Relaxed surfaces of MgAl2Te4 (I-42m)

Miller indices refer to the conventional cell with roughly a = 6.0 Å, c = 12.4 Å. A slab's termination, or an adsorbate's site, needn't be the most stable one. Unless it was free, the lattice is the bulk crystal's, which may come from another functional.

A (001) slab (8 Al, 4 Mg and 16 Te atoms), relaxed in r2SCAN+rVV10:
28
Lattice="5.956 0 0 0 11.912 0 0 0 26.9195" pbc="T T F"
Te 1.506 4.492 8.603
Te 4.45 7.42 8.603
Te 4.251 1.7 8.7
Te 1.705 10.212 8.7
Mg 0 0 9.798
Al 5.931 3.233 10.205
Al 2.978 5.956 10.179
Al 0.025 8.679 10.205
Al 2.978 0 10.301
Te 1.334 1.434 11.858
Te 4.572 4.662 11.914
Te 1.384 7.25 11.914
Te 4.622 10.478 11.858
Mg 2.978 3.077 13.46
Mg 2.978 8.835 13.46
Te 1.384 4.662 15.006
Te 4.572 7.25 15.006
Te 4.622 1.434 15.062
Te 1.334 10.478 15.062
Al 2.978 0 16.619
Al 0.025 3.233 16.714
Al 2.978 5.956 16.741
Al 5.931 8.679 16.714
Mg 0 0 17.122
Te 1.705 1.7 18.22
Te 4.251 10.212 18.22
Te 4.45 4.492 18.316
Te 1.506 7.42 18.316

A (001) slab (8 Al, 4 Mg and 16 Te atoms), relaxed in r2SCAN+rVV10 with the first 14 atoms held:
28
Lattice="8.4231 0 0 0 8.4231 0 0 0 25.3566" pbc="T T F"
Al 2.106 2.106 10.31
Al 6.317 2.106 10.31
Al 2.106 6.317 10.31
Al 6.317 6.317 10.31
Te 0 1.918 11.897
Te 4.212 2.293 11.897
Te 4.212 6.13 11.897
Te 0 6.505 11.897
Mg 4.212 0 13.46
Mg 0 4.212 13.46
Te 1.918 0 15.023
Te 6.505 0 15.023
Te 2.293 4.212 15.023
Te 6.13 4.212 15.023
Mg 0 2.115 8.114
Mg 4.212 2.096 8.114
Te 2.105 0.107 8.551
Te 6.318 0.107 8.551
Te 2.107 4.104 8.551
Te 6.316 4.104 8.551
Al 2.106 2.106 16.663
Al 6.317 2.106 16.663
Al 2.106 6.317 16.663
Al 6.317 6.317 16.663
Te 0 2.149 18.224
Te 4.212 2.063 18.224
Te 0 6.296 18.224
Te 4.212 6.338 18.224

A (101) slab (6 Al, 3 Mg and 12 Te atoms), relaxed in r2SCAN+rVV10:
21
Lattice="5.956 0 0 -2.978 6.9682 0 0 0 29.3572" pbc="T T F"
Te -1.135 3.797 7.066
Te 1.296 6.656 8.425
Al -0.369 1.937 8.515
Mg 3.064 4.528 9.031
Te 1.547 2.416 10.173
Al 2.98 0.254 10.671
Te -1.425 5.143 11.365
Te 4.611 1.141 12.547
Al 2.984 5.982 13.326
Te 1.341 3.989 13.885
Mg 2.969 1.877 14.679
Te -1.637 6.733 15.472
Al 0.006 4.741 16.032
Te 4.611 2.614 16.81
Te 1.553 5.579 17.992
Al 2.98 3.501 18.686
Te 1.547 1.339 19.184
Mg 0.086 6.194 20.327
Al -0.369 1.817 20.843
Te -1.682 4.066 20.932
Te 1.843 6.926 22.291

A (103) slab (8 Al, 4 Mg and 16 Te atoms), relaxed in r2SCAN+rVV10:
28
Lattice="5.956 0 0 -2.978 10.9318 0 0 0 27.0582" pbc="T T F"
Te 1.427 4.538 7.018
Te 1.661 8.81 7.23
Al 2.582 6.608 7.956
Te 4.319 2.211 8.689
Mg 2.705 10.735 8.755
Al 0.041 4.227 9.166
Te -1.298 6.516 9.559
Te -1.27 10.495 10.628
Al 2.999 1.861 10.944
Te 1.379 3.869 11.452
Mg 3.084 6.047 11.804
Te 1.451 8.283 12.135
Al 3.049 10.312 12.704
Te 4.654 1.622 13.007
Te -1.302 5.639 14.051
Al 0.071 7.881 14.354
Te -1.527 9.909 14.924
Mg 3.084 1.214 15.254
Te 1.379 3.392 15.606
Al 2.999 5.4 16.114
Te 1.708 7.698 16.43
Te 4.658 0.745 17.499
Al 0.041 3.034 17.892
Mg -0.273 7.458 18.303
Te 4.319 5.05 18.369
Al 2.582 0.653 19.102
Te -1.317 9.382 19.828
Te 1.427 2.723 20.04

A (114) slab (10 Al, 5 Mg and 20 Te atoms), relaxed in r2SCAN+rVV10 with the first 11 atoms held:
35
Lattice="8.4231 0 0 4.2115 10.5183 0 0 0 26.9418" pbc="T T F"
Al 6.317 7.346 12.205
Al 10.529 7.346 12.205
Te 6.505 9.983 12.215
Te 10.341 9.983 12.215
Te 8.423 3.173 13.344
Mg 8.423 0.401 13.466
Te 4.212 2.873 13.569
Al 2.106 3.973 14.727
Al 6.317 3.973 14.727
Te 6.13 6.61 14.737
Te 10.716 6.61 14.737
Te 8.753 5.37 6.844
Mg 8.543 7.521 8.349
Te 4.168 9.894 8.266
Te 8.384 10.226 8.271
Al 8.484 4.137 9.02
Te 6.214 2.889 9.298
Al 1.942 0.181 9.68
Al 6.41 0.273 9.666
Te 2.013 2.777 10.013
Te 4.207 6.653 10.739
Te 8.42 6.344 10.919
Mg 4.317 3.921 11.008
Te 4.03 10.049 16.104
Te 8.068 10.123 16.294
Mg 8.483 7.287 16.639
Al 6.03 0.848 16.692
Te 6.297 3.298 17.305
Te 1.897 3.462 17.279
Al 1.772 0.852 17.51
Mg 4.108 5.263 17.869
Te 6.361 6.794 18.591
Al 4.434 8.519 18.599
Te 10.658 7.181 18.769
Te 0.868 0.199 19.81

A (102) slab (10 Al, 5 Mg and 20 Te atoms), relaxed in r2SCAN+rVV10 with the first 7 atoms held:
35
Lattice="5.956 0 0 0 17.3391 0 0 0 23.1851" pbc="T T F"
Te 4.6 2.51 11.505
Te 4.334 15.497 11.488
Al 0 0.243 11.593
Al 0 8.913 11.593
Mg 0 13.247 11.593
Te 4.6 6.645 11.681
Te 4.334 10.998 11.697
Te 4.632 15.012 6.456
Te 4.707 6.565 7.014
Te 4.24 2.238 7.183
Te 4.33 10.825 7.236
Al 5.507 13.028 7.711
Mg 5.567 17.168 7.69
Al 5.546 4.412 7.859
Mg 3.118 6.765 9.244
Te 1.3 8.884 9.301
Te 1.61 13.276 9.314
Al 2.939 10.944 9.403
Al 2.923 2.245 9.497
Te 1.629 17.307 9.527
Te 1.485 4.426 9.603
Te 1.485 4.729 13.582
Al 2.923 6.91 13.688
Te 1.629 9.187 13.658
Al 2.939 15.55 13.783
Te 1.3 0.271 13.884
Mg 3.118 2.391 13.941
Te 1.61 13.219 13.871
Al 5.546 4.744 15.326
Mg 5.567 9.327 15.495
Al 5.507 13.467 15.474
Te 4.33 15.669 15.949
Te 4.24 6.918 16.002
Te 4.707 2.591 16.171
Te 4.632 11.482 16.729
